Relaxed structures: In0.1875Ga0.8125As0.25Sb0.75/In0.0625Al0.9375As0.0625Sb0.9375 on GaSb(001)

Each layer is strained to the substrate's lattice, and an alloy is one quasirandom cell.

Bulk In0.0625Al0.9375As0.0625Sb0.9375, strained in its (001) plane (In0.0625Al0.9375As0.0625Sb0.9375), relaxed in r2SCAN+rVV10:
{"group": "Pm", "cell": {"a": 8.639, "b": 8.639, "c": 12.401, "beta": 90.0}, "sites": [["Al", "1a", 0.0123, 0, 0.5553], ["Al", "1a", 0.4879, 0, 0.5552], ["Al", "1a", 0.4999, 0, 0.0629], ["Al", "1b", 0.0007, 0.5, 0.5625], ["Al", "1b", 0.002, 0.5, 0.0648], ["Al", "1b", 0.4981, 0.5, 0.0648], ["Al", "1b", 0.4994, 0.5, 0.5624], ["Al", "2c", 0.2512, 0.252, 0.8105], ["Al", "2c", 0.2518, 0.2388, 0.3214], ["Al", "2c", 0.7481, 0.2506, 0.3141], ["Al", "2c", 0.7487, 0.2502, 0.8086], ["As", "1a", 0.2503, 0, 0.4378], ["In", "1a", 0.9998, 0, 0.0626], ["Sb", "1a", 0.2596, 0, 0.9314], ["Sb", "1a", 0.7402, 0, 0.9314], ["Sb", "1a", 0.75, 0, 0.4382], ["Sb", "1b", 0.25, 0.5, 0.9377], ["Sb", "1b", 0.2512, 0.5, 0.4383], ["Sb", "1b", 0.7489, 0.5, 0.439], ["Sb", "1b", 0.7501, 0.5, 0.9378], ["Sb", "2c", 0.0019, 0.2475, 0.6849], ["Sb", "2c", 0.0027, 0.2575, 0.196], ["Sb", "2c", 0.4973, 0.248, 0.1899], ["Sb", "2c", 0.4981, 0.2486, 0.6835]]}

A superlattice of the two layers (22 Al, 8 As, 19 Ga, 7 In and 40 Sb atoms), relaxed in r2SCAN:
96
Lattice="8.6394 0 0 0 8.6394 0 0 0 36.7193" pbc="T T T"
Ga 0.039 4.207 0.596
In 0.115 0.098 0.688
Ga 4.3 4.27 0.735
Ga 4.199 0.061 0.834
Sb 6.522 4.191 2.132
Sb 6.434 0.126 2.243
Sb 2.139 4.298 2.227
As 2.204 0.047 2.336
In 6.484 6.445 3.737
Ga 2.176 6.56 3.68
Ga 2.108 2.116 3.768
Ga 6.568 2.194 3.839
As 0.028 2.235 5.186
Sb 4.321 2.161 5.276
Sb 0.113 6.409 5.301
Sb 4.23 6.494 5.358
Ga 0.041 4.186 6.745
In 0.012 0.133 6.776
Ga 4.293 4.288 6.819
Ga 4.307 0.045 6.856
Sb 2.163 4.252 8.34
Sb 6.484 4.274 8.309
Sb 6.412 0.043 8.424
Sb 2.227 0.054 8.445
Ga 2.179 6.443 9.808
Ga 6.457 6.456 9.827
Ga 2.186 2.189 9.981
Ga 6.447 2.181 9.984
As 0.023 2.229 11.265
Sb 0.011 6.405 11.287
As 4.284 2.153 11.359
Sb 4.303 6.473 11.392
Ga 0.025 4.203 12.738
In 0.101 0.102 12.834
Ga 4.3 4.176 12.768
Ga 4.213 0.133 12.854
Sb 6.486 4.179 14.229
Sb 6.397 0.137 14.34
Sb 2.163 4.285 14.302
As 2.24 0.061 14.401
Ga 2.212 6.564 15.731
In 6.419 6.445 15.819
Ga 2.116 2.112 15.853
Ga 6.555 2.194 15.947
As 0.036 2.222 17.265
Sb 0.112 6.408 17.303
Sb 4.309 2.17 17.394
Sb 4.199 6.485 17.494
In 0.016 0.095 18.831
Al 0.049 4.192 18.778
Al 4.297 0.051 18.986
Al 4.273 4.28 18.988
Sb 6.543 4.275 20.398
Sb 6.447 0.035 20.525
Sb 2.092 4.252 20.493
Sb 2.186 0.054 20.57
Al 6.507 6.447 21.952
Al 2.13 6.458 21.98
Al 2.045 2.171 22.146
Al 6.586 2.185 22.08
Sb 4.331 2.172 23.536
Sb 4.325 6.461 23.488
Sb 8.63 6.475 23.543
As 8.619 2.164 23.558
Al 8.629 0.101 24.989
Al 8.631 4.218 24.996
Al 4.323 8.63 25.049
Al 4.321 4.325 25.057
Sb 2.141 0.014 26.576
Sb 6.493 0.012 26.582
Sb 2.151 4.305 26.567
Sb 6.482 4.306 26.572
Al 2.172 2.169 28.14
Al 6.462 2.167 28.137
Al 2.158 6.47 28.116
Al 6.476 6.472 28.113
Sb 8.631 6.392 29.635
Sb 4.322 2.152 29.708
Sb 8.633 2.244 29.651
Sb 4.323 6.49 29.701
Al 4.324 0.014 31.286
Al 4.333 4.31 31.253
Al 8.621 4.329 31.282
In 8.633 8.627 31.27
Sb 2.17 4.317 32.792
Sb 2.232 0.009 32.907
Sb 6.406 0.02 32.93
Sb 6.463 4.311 32.86
Al 2.076 2.198 34.398
Al 2.208 6.448 34.375
Al 6.43 6.475 34.421
Al 6.557 2.176 34.478
As 0.038 2.231 35.806
Sb 0.02 6.404 35.849
Sb 4.273 2.151 35.915
Sb 4.296 6.496 36.029
